Relaxed surfaces of CdGeLi2 (P63/mmc)

Miller indices refer to the conventional cell with roughly a = 4.6 Å, c = 7.9 Å. A slab's termination, or an adsorbate's site, needn't be the most stable one. Unless it was free, the lattice is the bulk crystal's, which may come from another functional.

A (0001) slab (4 Cd, 4 Ge and 8 Li atoms), relaxed in r2SCAN+D4 with the first 6 atoms held:
16
Lattice="4.5374 0 0 -2.2687 3.9295 0 0 0 29.475" pbc="T T F"
Cd 0 0 12.689
Ge 2.269 1.31 12.689
Li 0 2.62 14.092
Li 2.269 1.31 15.383
Cd 0 0 16.786
Ge 0 2.62 16.786
Li 2.269 1.31 7.329
Ge 0 2.62 8.462
Cd 0 0 8.783
Li 2.269 1.31 10.039
Li 0 2.62 11.26
Li 2.269 1.31 18.215
Li 0 2.62 19.436
Cd 0 0 20.692
Ge 2.269 1.31 21.013
Li 0 2.62 22.146
